Relaxed surfaces of NaCa5Nb6O19 (P21)

Miller indices refer to the conventional cell with roughly a = 5.5 Å, b = 5.6 Å, c = 25.9 Å, beta = 96.0°. A slab's termination, or an adsorbate's site, needn't be the most stable one. Unless it was free, the lattice is the bulk crystal's, which may come from another functional.

A (001) slab (20 Ca, 4 Na, 24 Nb and 76 O atoms), relaxed in r2SCAN with the first 88 atoms held:
124
Lattice="7.8472 0 0 0.0642 7.8469 0 0 0 40.0974" pbc="T T F"
Ca 6.98 0.969 11.973
Ca 3.097 1.096 12.018
Ca 3.089 4.893 11.973
Ca 7.052 5.019 12.018
O 1.607 2.895 12.245
O 4.671 3.188 12.246
O 5.562 6.818 12.245
O 0.779 7.112 12.246
O 7.029 2.601 13.789
O 3.137 6.525 13.789
O 4.634 1.024 13.922
O 0.743 4.948 13.922
Nb 1.145 3.01 14.145
Nb 5.075 2.984 14.142
Nb 1.183 6.908 14.142
Nb 5.1 6.934 14.145
O 1.487 1.016 14.436
O 5.443 4.94 14.436
O 3.099 3.329 14.586
O 7.054 7.253 14.586
O 5.322 2.609 16.088
O 0.731 3.181 16.09
O 1.43 6.533 16.088
O 4.687 7.105 16.09
Ca 3.236 1.229 16.153
Ca 7.208 1.158 16.193
Ca 3.317 5.081 16.193
Ca 7.192 5.153 16.153
O 1.435 1.007 17.723
O 3.101 3.276 17.727
O 5.39 4.93 17.723
O 7.057 7.199 17.727
Nb 1.136 2.989 18.123
Nb 5.086 2.971 18.123
Nb 1.194 6.895 18.123
Nb 5.092 6.913 18.123
O 4.695 1.018 18.287
O 7.031 2.613 18.318
O 0.803 4.942 18.287
O 3.14 6.536 18.318
Na 3.006 0.92 20.038
O 1.459 2.792 20.049
O 4.885 3.293 20.049
Na 6.961 4.843 20.038
O 5.415 6.715 20.049
O 0.993 7.217 20.049
Na 6.917 0.932 20.06
Na 3.026 4.855 20.06
O 4.687 1.02 21.779
O 7.03 2.62 21.811
O 0.796 4.944 21.779
O 3.138 6.544 21.811
Nb 1.138 2.995 21.974
Nb 5.08 2.969 21.974
Nb 1.188 6.893 21.974
Nb 5.094 6.919 21.974
O 1.427 1.008 22.37
O 3.1 3.284 22.374
O 5.382 4.932 22.37
O 7.055 7.207 22.374
Ca 3.234 1.209 23.905
Ca 7.228 1.16 23.945
Ca 3.337 5.083 23.945
Ca 7.19 5.132 23.905
O 5.269 2.562 24.008
O 0.778 3.234 24.01
O 1.377 6.486 24.008
O 4.734 7.158 24.01
O 1.48 1.005 25.511
O 5.436 4.929 25.511
O 3.11 3.336 25.661
O 7.066 7.259 25.661
Nb 1.151 2.984 25.955
Nb 5.101 2.977 25.953
Nb 1.209 6.901 25.953
Nb 5.107 6.907 25.955
O 7.035 2.56 26.175
O 3.143 6.483 26.175
O 4.676 1.018 26.308
O 0.784 4.941 26.308
O 1.352 2.579 27.851
O 4.989 3.44 27.853
O 5.308 6.502 27.851
O 1.098 7.364 27.853
Ca 3.044 0.982 28.125
Ca 7.094 1.022 28.08
Ca 3.203 4.945 28.08
Ca 6.999 4.906 28.125
Ca 7.04 0.89 8.246
Ca 3.075 1.232 8.31
O 0.917 2.53 8.308
O 5.3 2.464 8.33
O 1.413 7.433 8.304
O 4.887 7.495 8.328
O 3.112 2.997 9.944
O 7.073 7.11 9.959
Nb 1.118 3.012 10.074
Nb 5.099 3.022 10.069
Nb 1.216 6.963 10.073
Nb 5.081 6.954 10.071
O 5.141 4.99 10.236
O 1.2 1.065 10.507
O 1.117 4.991 10.457
O 7.034 2.982 10.647
O 3.151 6.901 10.636
O 4.997 1.065 10.665
O 3.187 6.844 29.433
O 5.055 1.02 29.45
O 1.159 4.952 29.462
O 7.081 2.932 29.64
O 3.156 3.052 29.591
O 7.114 6.96 29.862
Nb 1.207 3.017 30.025
Nb 5.103 2.952 30.024
Nb 1.23 6.882 30.026
Nb 5.145 6.931 30.029
O 1.34 1.025 30.139
O 5.106 4.945 30.154
O 4.618 2.754 31.79
O 1.678 3.209 31.794
Ca 3.338 4.922 31.786
O 1.769 6.684 31.77
O 4.589 7.137 31.768
Ca 2.965 1.043 31.853
